Relaxed point defects in Cu2CdGeTe2Se2 (C2)

Each is one defect in a periodic cell, named by the atoms that it adds and removes. Nearby atoms may have rearranged, and its site needn't be the most stable one. Unless it was free, the lattice is the bulk crystal's, which may come from another functional.

Ag in place of one Cd atom (AgCd5Cu12Ge6Se12Te12, charge -1), relaxed in r2SCAN+rVV10:
48
Lattice="-3.7469 8.93 -5.3154 3.7469 8.93 5.3154 5.3412 0 -10.6174" pbc="T T T"
Se 2.255 10.366 -13.83
Cu 2.894 5.918 -12.075
Cu 2.862 11.877 -12.084
Te 1.078 7.55 -11.303
Te 3.251 4.569 -9.952
Te 3.211 10.548 -9.935
Cu 1.398 8.909 -9.162
Se 5.988 7.367 -8.495
Se -0.423 10.35 -8.507
Se 6.014 13.322 -8.508
Ge 4.052 0.169 -7.957
Ge 3.984 6.09 -7.995
Ge 4.013 12.064 -7.96
Se 2.011 7.378 -7.417
Se 2.002 13.316 -7.424
Cu 0.189 5.935 -6.77
Cu 6.638 8.912 -6.778
Cu 0.167 11.897 -6.763
Te 4.807 4.605 -6.001
Te -1.614 7.583 -6.007
Te 4.823 10.547 -5.991
Cd 2.676 2.901 -5.31
Cd 2.674 8.865 -5.311
Cd 2.675 14.798 -5.311
Te 0.545 4.604 -4.618
Te 6.963 7.582 -4.613
Te 0.527 10.545 -4.624
Cu 5.16 5.934 -3.848
Cu -1.29 8.912 -3.84
Cu 5.186 11.898 -3.849
Se 3.339 7.378 -3.206
Se 3.349 13.319 -3.196
Ge 1.301 0.172 -2.663
Ge 1.34 12.064 -2.661
Ge 1.365 6.092 -2.626
Se -0.638 7.369 -2.124
Se 5.778 10.346 -2.112
Se -0.66 13.324 -2.112
Cu 3.956 8.906 -1.461
Te 2.102 4.572 -0.667
Te 2.145 10.548 -0.687
Ag 0.008 2.885 -0.004
Cd 0.008 8.842 -0.001
Cd 0.007 14.807 -0.001
Te 4.276 7.554 0.684
Cu 2.458 5.922 1.457
Cu 2.49 11.875 1.464
Se 3.095 10.363 3.21
